Relaxed crystal structures

Li2ZnGeS4 (Pmn21), relaxed in r2SCAN:
{"group": "Pmn2_1", "cell": {"a": 7.442, "b": 6.848, "c": 6.252}, "sites": [["Li", "4b", 0.2468, 0.1675, 0], ["Zn", "2a", 0, 0.3524, 0.5024], ["Ge", "2a", 0, 0.6621, -0.0007], ["S", "2a", 0, 0.361, 0.127], ["S", "2a", 0, 0.6648, 0.644], ["S", "4b", 0.2424, 0.8245, 0.1119]]}

Li2ZnSiS4 (Pmn21), relaxed in r2SCAN:
{"group": "Pmn2_1", "cell": {"a": 7.331, "b": 6.803, "c": 6.189}, "sites": [["Li", "4b", 0.2463, 0.168, 0], ["Zn", "2a", 0, 0.3558, 0.5013], ["Si", "2a", 0, 0.6644, -0.0003], ["S", "2a", 0, 0.3729, 0.1219], ["S", "2a", 0, 0.6657, 0.6555], ["S", "4b", 0.2361, 0.8216, 0.1086]]}

Li2BeSiS4 (Pmn21), relaxed in r2SCAN:
{"group": "Pmn2_1", "cell": {"a": 7.03, "b": 6.773, "c": 5.99}, "sites": [["Li", "4b", 0.2483, 0.1654, 0], ["Be", "2a", 0, 0.3543, 0.4992], ["Si", "2a", 0, 0.6521, -0.0034], ["S", "2a", 0, 0.368, 0.1442], ["S", "2a", 0, 0.6362, 0.6411], ["S", "4b", 0.2498, 0.8133, 0.0968]]}

LiBe2BS4 (Pmn21), relaxed in r2SCAN:
{"group": "Pmn2_1", "cell": {"a": 7.12, "b": 5.84, "c": 5.646}, "sites": [["Be", "4b", 0.2481, 0.172, 0], ["Li", "2a", 0, 0.338, 0.506], ["B", "2a", 0, 0.6851, 0.001], ["S", "2a", 0, 0.3629, 0.0911], ["S", "2a", 0, 0.7108, 0.6563], ["S", "4b", 0.2192, 0.835, 0.126]]}

LiBe2BS4 (Pmn21), relaxed in PBEsol:
{"group": "Pmn2_1", "cell": {"a": 7.083, "b": 5.8, "c": 5.607}, "sites": [["Be", "4b", 0.2478, 0.1726, 0], ["Li", "2a", 0, 0.3373, 0.5064], ["B", "2a", 0, 0.685, 0.001], ["S", "2a", 0, 0.3626, 0.0914], ["S", "2a", 0, 0.7115, 0.6558], ["S", "4b", 0.2194, 0.8353, 0.1259]]}

LiZn2BS4 (Pmn21), relaxed in r2SCAN:
{"group": "Pmn2_1", "cell": {"a": 7.535, "b": 6.171, "c": 5.966}, "sites": [["Zn", "4b", 0.2463, 0.1804, 0], ["Li", "2a", 0, 0.3432, 0.5096], ["B", "2a", 0, 0.6824, 0.0027], ["S", "2a", 0, 0.3838, 0.1072], ["S", "2a", 0, 0.6945, 0.6767], ["S", "4b", 0.2141, 0.8199, 0.1117]]}

LiBe2BS4 (Pc), relaxed in r2SCAN:
{"group": "Pn", "cell": {"a": 6.843, "b": 6.046, "c": 5.662, "beta": 89.87}, "sites": [["Be", "2a", 0.25, 0.182, 0], ["Li", "2a", 0.7555, 0.1621, -0.0017], ["Be", "2a", 0.001, 0.3507, 0.4999], ["B", "2a", 0.0023, 0.6647, -0.0012], ["S", "2a", 0.0154, 0.3692, 0.126], ["S", "2a", 0.9892, 0.6637, 0.6548], ["S", "2a", 0.2365, 0.8361, 0.0903], ["S", "2a", 0.7659, 0.7994, 0.1264]]}

LiBe2BS4 (I-42m), relaxed in r2SCAN:
{"group": "I-42m", "cell": {"a": 5.046, "c": 9.149}, "sites": [["B", "2a", 0, 0, 0], ["Li", "2b", 0, 0, 0.5], ["Be", "4d", 0, 0.5, 0.25], ["S", "8i", 0.2183, 0.2183, 0.1255]]}
